Relaxed structures from a DFT study of Sr on Ga's site in Ga2O3 (C2/m)

They can include metastable forms and reference structures, such as a clean host or a free molecule. Learned potentials proposed many of the starting structures, and made any amorphous part.

A periodic cell (Ga67O102Sr, charge -1), relaxed in HSE06:
170
Lattice="-3.3664 -4.563 -11.2802 -1.3865 -12.168 5.6401 -10.8923 6.084 -5.6401" pbc="T T T"
Ga -13.553 1.516 -15.256
O -13.088 -4.576 -13.496
O -13.112 -1.523 -13.487
O -13.083 1.53 -13.483
Ga -10.214 -3.062 -12.944
Ga -10.211 -0.02 -12.944
O -9.209 -4.574 -12.672
O -9.235 -1.545 -12.644
Ga -13.437 -6.095 -12.335
Ga -13.443 -3.052 -12.339
Ga -13.437 0.005 -12.326
O -11.537 -6.103 -11.656
O -11.57 -3.039 -11.662
O -5.398 -4.562 -11.649
O -11.562 -0.012 -11.647
O -13.591 -7.611 -10.932
O -7.446 -6.08 -10.947
O -13.61 -4.563 -10.937
O -7.465 -3.059 -10.903
O -13.62 -1.521 -10.924
Ga -11.735 -10.679 -10.26
Ga -11.735 -4.539 -10.265
Ga -11.696 -7.609 -10.227
Ga -5.563 -6.084 -10.216
Ga -5.54 -3.034 -10.245
Ga -11.73 -1.51 -10.241
Ga -11.735 1.526 -10.223
O -9.838 -4.515 -9.992
O -3.644 -6.09 -9.914
O -9.818 -1.51 -9.916
O -9.828 1.511 -9.904
O -9.756 -7.606 -9.767
Ga -8.807 -9.21 -9.68
Ga -8.807 -6.002 -9.685
Ga -8.822 -3.028 -9.611
Ga -8.82 0.004 -9.626
O -12.077 -12.191 -9.077
O -12.109 -9.165 -9.138
O -12.109 -6.05 -9.139
O -5.822 -4.541 -9.1
O -12.075 -3.025 -9.085
O -5.889 -1.523 -9.076
O -12.078 0.006 -9.078
O -12.049 3.057 -9.064
O -5.91 -7.603 -9.04
O -8.166 -9.53 -8.031
O -8.166 -5.684 -8.036
O -8.358 0.031 -7.851
O -8.377 -12.271 -7.832
O -8.373 -2.941 -7.845
Ga -5.447 -13.693 -7.297
Ga -5.464 -10.663 -7.306
Ga -11.751 -9.186 -7.343
Ga -5.387 -7.606 -7.262
Ga -11.75 -6.028 -7.344
Ga -5.467 -4.555 -7.31
Ga -11.602 -3.027 -7.31
Ga -5.457 -1.515 -7.3
Ga -11.608 0.012 -7.308
Ga -11.594 3.048 -7.291
O -10.981 -7.607 -7.069
O -4.453 -12.179 -7.019
O -10.643 -10.644 -7.038
O -4.443 -9.157 -7.028
O -4.44 -6.055 -7.027
O -10.642 -4.569 -7.046
O -4.466 -3.032 -7.012
O -10.622 -1.503 -7.019
O -10.613 1.525 -7.011
O -10.601 4.562 -7.013
Sr -8.73 -7.607 -6.895
Ga -8.701 -13.738 -6.658
Ga -8.687 -10.733 -6.681
Ga -8.688 -4.48 -6.69
Ga -2.579 -3.043 -6.664
Ga -8.704 -1.471 -6.679
Ga -8.696 1.535 -6.687
O -6.783 -13.717 -5.994
O -6.759 -10.716 -5.983
O -13 -9.17 -5.964
O -12.997 -6.034 -5.963
O -6.763 -4.502 -5.991
O -6.793 -1.49 -6.003
O -6.797 1.523 -6
O -6.582 -7.61 -5.861
O -8.854 -12.225 -5.269
O -2.732 -4.571 -5.272
O -8.851 -2.991 -5.285
O -2.714 -1.514 -5.267
O -8.858 0.014 -5.279
O -8.852 3.033 -5.281
O -8.813 -9.35 -5.193
O -8.813 -5.864 -5.197
Ga -6.932 -12.173 -4.589
Ga -6.946 -9.138 -4.579
Ga -13.076 -7.603 -4.595
Ga -6.952 -6.078 -4.582
Ga -6.945 -3.037 -4.604
Ga -6.958 -0.001 -4.599
Ga -6.968 3.031 -4.596
O -5.008 -15.205 -4.272
O -5.01 -12.188 -4.253
O -11.142 -7.604 -4.291
O -11.205 -4.55 -4.266
O -5.033 -3.023 -4.256
O -11.175 -1.53 -4.286
O -5.047 0.004 -4.261
O -11.179 1.524 -4.275
O -5.025 -9.151 -4.221
O -5.037 -6.071 -4.223
Ga -4.015 -13.697 -3.966
Ga -4.035 -10.663 -3.966
Ga -10.185 -9.155 -3.987
Ga -4.069 -7.608 -3.981
Ga -10.182 -6.054 -3.985
Ga -4.062 -4.552 -3.971
Ga -10.191 -3.047 -3.991
Ga -4.048 -1.508 -3.974
Ga -10.207 -0.004 -3.982
Ga -10.187 3.038 -3.983
O -7.242 -10.675 -3.41
O -7.333 -7.607 -3.416
O -7.245 -4.532 -3.419
O -7.291 -1.522 -3.442
O -7.309 1.51 -3.437
O -3.573 -13.69 -2.184
O -3.583 -10.655 -2.185
O -9.753 -9.126 -2.203
O -3.597 -7.607 -2.202
O -9.741 -6.076 -2.203
O -3.58 -4.552 -2.205
O -9.729 -3.047 -2.217
O -3.579 -1.527 -2.208
O -3.597 1.496 -2.197
Ga -6.84 -7.599 -1.656
Ga -6.819 -4.556 -1.654
Ga -6.834 -1.529 -1.673
Ga -6.826 -10.644 -1.641
O -5.849 -9.117 -1.353
O -5.839 -6.083 -1.375
O -11.981 -4.564 -1.375
O -5.848 -12.171 -1.347
O -5.841 -3.034 -1.318
Ga -10.078 -7.602 -1.064
Ga -3.924 -6.084 -1.056
Ga -3.958 -12.167 -1.017
Ga -3.939 -9.12 -1.037
Ga -10.066 -4.558 -1.049
Ga -3.917 -3.042 -1.048
Ga -3.921 -0.015 -1.047
O -2.051 -9.112 -0.364
O -8.198 -7.618 -0.375
O -2.048 -6.081 -0.372
O -8.167 -4.552 -0.369
O -2.035 -3.038 -0.342
O -10.246 -6.101 0.346
O -4.085 -4.562 0.334
O -4.121 -10.621 0.382
O -4.101 -7.597 0.378
Ga -2.198 -7.614 1.035
Ga -2.224 -10.642 1.061
Ga -2.207 -4.563 1.066
O -6.473 -6.135 1.3
O -6.45 -9.131 1.376
Ga -5.457 -10.64 1.676
Ga -5.448 -7.616 1.677
O -2.537 -12.176 2.213
O -2.549 -9.124 2.211
O -2.464 -6.106 2.184
Ga -2.076 -12.167 3.983

A periodic cell (Ga67O102Sr, charge -1), relaxed in DD-r2SCAN (26.5% exact exchange):
170
Lattice="-3.3153 -4.5262 -11.2031 -1.3831 -12.0698 5.6015 -10.7797 6.0349 -5.6015" pbc="T T T"
Ga -13.394 1.504 -15.152
O -12.933 -4.539 -13.403
O -12.958 -1.51 -13.395
O -12.929 1.519 -13.391
Ga -10.101 -3.038 -12.854
Ga -10.097 -0.021 -12.856
O -9.098 -4.537 -12.586
O -9.124 -1.533 -12.559
Ga -13.295 -3.027 -12.254
Ga -13.288 -6.045 -12.248
Ga -13.289 0.005 -12.241
O -11.405 -6.054 -11.569
O -5.324 -4.526 -11.567
O -11.438 -3.013 -11.578
O -11.43 -0.012 -11.564
O -13.446 -7.548 -10.859
O -7.359 -6.031 -10.875
O -13.466 -4.525 -10.866
O -13.477 -1.509 -10.854
O -7.377 -3.036 -10.83
Ga -11.609 -10.592 -10.191
Ga -11.569 -7.546 -10.155
Ga -11.608 -4.502 -10.194
Ga -5.47 -3.01 -10.175
Ga -11.602 -1.499 -10.172
Ga -11.609 1.513 -10.153
Ga -5.495 -6.035 -10.147
O -9.73 -4.477 -9.92
O -3.594 -6.041 -9.844
O -9.71 -1.499 -9.844
O -9.721 1.499 -9.834
O -9.647 -7.544 -9.689
Ga -8.703 -9.137 -9.616
Ga -8.703 -5.952 -9.62
Ga -8.715 0.003 -9.559
Ga -8.715 -3.003 -9.542
O -11.987 -9.091 -9.074
O -11.987 -6 -9.075
O -11.956 -12.091 -9.014
O -5.849 -7.542 -8.978
O -5.754 -4.503 -9.039
O -11.954 -3.001 -9.022
O -5.826 -1.511 -9.013
O -11.957 0.005 -9.016
O -11.929 3.032 -9.001
O -8.062 -9.467 -7.982
O -8.061 -5.624 -7.986
O -8.275 -12.175 -7.778
O -8.27 -2.914 -7.789
O -8.257 0.032 -7.797
Ga -5.408 -10.576 -7.258
Ga -11.637 -9.116 -7.292
Ga -11.635 -5.974 -7.292
Ga -5.411 -4.519 -7.262
Ga -11.483 -3 -7.26
Ga -11.489 0.013 -7.26
Ga -5.389 -13.582 -7.247
Ga -5.329 -7.544 -7.215
Ga -5.4 -1.503 -7.25
Ga -11.477 3.024 -7.242
O -4.398 -12.079 -6.973
O -10.527 -10.558 -6.993
O -4.389 -9.083 -6.984
O -10.879 -7.545 -7.015
O -4.386 -6.006 -6.982
O -10.526 -4.531 -7.001
O -4.412 -3.008 -6.966
O -10.506 -1.489 -6.973
O -10.498 1.514 -6.966
O -10.487 4.526 -6.968
Sr -8.638 -7.545 -6.869
Ga -8.605 -13.628 -6.61
Ga -8.593 -10.648 -6.633
Ga -8.593 -4.441 -6.641
Ga -2.544 -3.019 -6.617
Ga -8.608 -1.457 -6.63
Ga -8.6 1.524 -6.641
O -6.716 -1.477 -5.956
O -6.72 1.512 -5.955
O -6.706 -13.606 -5.95
O -6.682 -10.631 -5.937
O -12.867 -9.098 -5.918
O -12.863 -5.983 -5.917
O -6.686 -4.463 -5.943
O -6.509 -7.548 -5.82
O -8.761 -2.966 -5.251
O -8.763 -12.127 -5.235
O -8.724 -9.275 -5.166
O -8.725 -5.816 -5.168
O -2.702 -4.536 -5.239
O -2.683 -1.502 -5.234
O -8.768 0.015 -5.245
O -8.762 3.01 -5.25
Ga -6.861 -12.075 -4.556
Ga -6.876 -9.064 -4.551
Ga -12.948 -7.541 -4.565
Ga -6.882 -6.029 -4.554
Ga -6.874 -3.011 -4.571
Ga -6.887 0.001 -4.566
Ga -6.896 3.008 -4.566
O -11.036 -7.542 -4.255
O -11.062 -1.519 -4.255
O -4.954 -15.081 -4.241
O -4.958 -12.09 -4.22
O -4.974 -9.078 -4.189
O -4.986 -6.021 -4.19
O -11.095 -4.514 -4.233
O -4.981 -2.996 -4.222
O -4.994 0.006 -4.228
O -11.068 1.513 -4.243
Ga -10.079 -9.08 -3.961
Ga -4.022 -7.546 -3.954
Ga -10.076 -6.007 -3.959
Ga -10.082 -3.024 -3.961
Ga -10.099 -0.004 -3.953
Ga -10.078 3.014 -3.956
Ga -3.964 -13.586 -3.937
Ga -3.986 -10.577 -3.939
Ga -4.015 -4.515 -3.944
Ga -3.999 -1.494 -3.945
O -7.177 -10.588 -3.387
O -7.266 -7.546 -3.394
O -7.18 -4.495 -3.394
O -7.225 -1.508 -3.416
O -7.241 1.5 -3.412
O -3.528 -13.579 -2.167
O -3.538 -10.57 -2.17
O -9.649 -9.052 -2.191
O -3.552 -7.546 -2.188
O -9.637 -6.025 -2.19
O -3.535 -4.515 -2.191
O -9.624 -3.022 -2.2
O -3.534 -1.515 -2.192
O -3.551 1.484 -2.182
Ga -6.772 -1.516 -1.66
Ga -6.765 -10.557 -1.63
Ga -6.777 -7.538 -1.647
Ga -6.757 -4.52 -1.643
O -5.78 -6.034 -1.367
O -11.863 -4.526 -1.369
O -5.79 -12.073 -1.341
O -5.79 -9.043 -1.346
O -5.782 -3.01 -1.309
Ga -9.979 -7.541 -1.058
Ga -3.919 -12.068 -1.008
Ga -3.899 -9.046 -1.03
Ga -3.883 -6.036 -1.049
Ga -9.968 -4.521 -1.04
Ga -3.876 -3.018 -1.04
Ga -3.881 -0.014 -1.038
O -2.028 -9.039 -0.359
O -8.118 -7.556 -0.37
O -2.025 -6.031 -0.368
O -8.086 -4.514 -0.36
O -2.012 -3.014 -0.336
O -10.153 -6.051 0.339
O -4.049 -4.526 0.328
O -4.087 -10.534 0.376
O -4.064 -7.534 0.372
Ga -2.179 -7.553 1.026
Ga -2.207 -10.556 1.055
Ga -2.189 -4.527 1.057
O -6.416 -6.085 1.293
O -6.394 -9.055 1.369
Ga -5.405 -10.552 1.666
Ga -5.392 -7.553 1.668
O -2.527 -12.078 2.199
O -2.536 -9.05 2.196
O -2.447 -6.058 2.167
Ga -2.068 -12.068 3.955

A periodic cell (Ga67O102Sr, charge -1), relaxed in r2SCAN:
170
Lattice="-3.3555 -4.5596 -11.2827 -1.3864 -12.1589 5.6413 -10.8701 6.0794 -5.6413" pbc="T T T"
Ga -13.517 1.516 -15.257
O -13.041 -4.573 -13.498
O -13.067 -1.521 -13.49
O -13.038 1.53 -13.485
Ga -10.192 -0.019 -12.95
Ga -10.196 -3.059 -12.949
O -9.184 -4.569 -12.678
O -9.211 -1.543 -12.65
Ga -13.407 -6.09 -12.337
Ga -13.414 -3.049 -12.342
Ga -13.408 0.005 -12.329
O -11.541 -3.035 -11.658
O -11.507 -6.097 -11.649
O -5.38 -4.559 -11.647
O -11.533 -0.011 -11.644
O -7.43 -6.076 -10.954
O -13.564 -7.603 -10.939
O -13.585 -4.559 -10.945
O -7.449 -3.058 -10.91
O -13.596 -1.52 -10.933
Ga -11.711 -10.67 -10.262
Ga -11.711 -4.536 -10.266
Ga -11.67 -7.602 -10.227
Ga -5.549 -6.079 -10.218
Ga -5.524 -3.031 -10.247
Ga -11.706 -1.51 -10.243
Ga -11.712 1.523 -10.223
O -9.819 -4.509 -9.988
O -3.634 -6.085 -9.913
O -9.798 -1.509 -9.913
O -9.809 1.511 -9.903
Ga -8.782 -9.206 -9.681
O -9.733 -7.6 -9.749
Ga -8.782 -5.994 -9.685
Ga -8.796 -3.024 -9.609
Ga -8.796 0.005 -9.625
O -12.07 -12.18 -9.079
O -12.099 -9.157 -9.139
O -12.099 -6.045 -9.14
O -5.815 -4.535 -9.104
O -12.067 -3.024 -9.087
O -5.892 -1.522 -9.078
O -12.07 0.005 -9.081
O -12.043 3.054 -9.065
O -5.915 -7.598 -9.042
O -8.124 -9.536 -8.038
O -8.123 -5.666 -8.043
O -8.322 0.032 -7.853
O -8.34 -12.264 -7.833
O -8.335 -2.936 -7.844
Ga -5.439 -13.682 -7.301
Ga -5.459 -10.654 -7.311
Ga -11.735 -9.18 -7.345
Ga -5.38 -7.6 -7.267
Ga -11.734 -6.022 -7.345
Ga -5.462 -4.552 -7.314
Ga -11.581 -3.025 -7.315
Ga -5.451 -1.514 -7.304
Ga -11.587 0.012 -7.314
Ga -11.575 3.046 -7.295
O -10.967 -7.601 -7.059
O -10.615 -4.566 -7.053
O -4.441 -12.169 -7.024
O -10.617 -10.635 -7.046
O -4.432 -9.151 -7.035
O -4.429 -6.05 -7.034
O -4.456 -3.03 -7.016
O -10.597 -1.502 -7.025
O -10.588 1.524 -7.019
O -10.576 4.559 -7.02
Sr -8.712 -7.601 -6.923
Ga -8.681 -13.728 -6.659
Ga -8.668 -10.726 -6.682
Ga -8.669 -4.475 -6.69
Ga -2.573 -3.041 -6.665
Ga -8.684 -1.468 -6.679
Ga -8.675 1.535 -6.691
O -6.765 -13.705 -5.99
O -6.743 -10.706 -5.978
O -12.973 -9.165 -5.957
O -12.969 -6.028 -5.956
O -6.746 -4.5 -5.984
O -6.776 -1.489 -5.996
O -6.779 1.523 -5.995
O -6.568 -7.604 -5.86
O -8.838 -12.215 -5.275
O -2.731 -4.569 -5.278
O -8.836 -2.989 -5.291
O -2.711 -1.513 -5.272
O -8.843 0.015 -5.285
O -8.837 3.032 -5.29
O -8.8 -9.338 -5.206
O -8.8 -5.865 -5.209
Ga -6.919 -12.164 -4.587
Ga -6.936 -9.131 -4.584
Ga -13.053 -7.597 -4.595
Ga -6.942 -6.073 -4.586
Ga -6.933 -3.033 -4.603
Ga -6.946 0.001 -4.598
Ga -6.955 3.031 -4.597
O -4.997 -15.191 -4.27
O -11.127 -7.598 -4.281
O -11.186 -4.548 -4.262
O -11.152 -1.53 -4.284
O -5.039 0.005 -4.256
O -11.158 1.524 -4.272
O -5.002 -12.179 -4.248
O -5.019 -9.145 -4.217
O -5.031 -6.066 -4.219
O -5.027 -3.019 -4.249
Ga -3.999 -13.685 -3.963
Ga -4.023 -10.654 -3.964
Ga -10.161 -9.146 -3.988
Ga -4.058 -7.602 -3.981
Ga -10.157 -6.052 -3.985
Ga -4.051 -4.549 -3.969
Ga -10.165 -3.047 -3.987
Ga -4.036 -1.506 -3.97
Ga -10.182 -0.005 -3.979
Ga -10.16 3.036 -3.982
O -7.245 -10.666 -3.412
O -7.336 -7.601 -3.419
O -7.249 -4.528 -3.419
O -7.295 -1.519 -3.441
O -7.312 1.511 -3.437
O -3.549 -13.679 -2.181
O -3.559 -10.648 -2.185
O -9.716 -9.119 -2.207
O -3.574 -7.602 -2.204
O -9.705 -6.07 -2.205
O -3.556 -4.548 -2.206
O -9.693 -3.045 -2.216
O -3.556 -1.526 -2.207
O -3.572 1.495 -2.197
Ga -6.832 -7.593 -1.662
Ga -6.81 -4.552 -1.657
Ga -6.826 -1.527 -1.674
Ga -6.819 -10.635 -1.644
O -5.837 -12.161 -1.352
O -5.837 -9.109 -1.358
O -5.826 -6.079 -1.379
O -11.956 -4.56 -1.38
O -5.829 -3.032 -1.317
Ga -10.058 -7.597 -1.067
Ga -3.915 -6.08 -1.057
Ga -3.951 -12.157 -1.016
Ga -3.931 -9.112 -1.039
Ga -10.047 -4.555 -1.049
Ga -3.908 -3.04 -1.049
Ga -3.912 -0.014 -1.047
O -2.044 -9.106 -0.359
O -8.18 -7.612 -0.371
O -2.04 -6.076 -0.368
O -8.148 -4.548 -0.36
O -2.028 -3.036 -0.336
O -10.231 -6.095 0.339
O -4.08 -4.559 0.329
O -4.119 -10.612 0.376
O -4.095 -7.59 0.372
Ga -2.193 -7.609 1.034
Ga -2.223 -10.634 1.064
Ga -2.204 -4.56 1.066
O -6.464 -6.132 1.305
O -6.442 -9.123 1.381
Ga -5.445 -10.631 1.68
Ga -5.432 -7.611 1.681
O -2.554 -12.167 2.214
O -2.562 -9.117 2.211
O -2.467 -6.104 2.181
Ga -2.079 -12.157 3.98
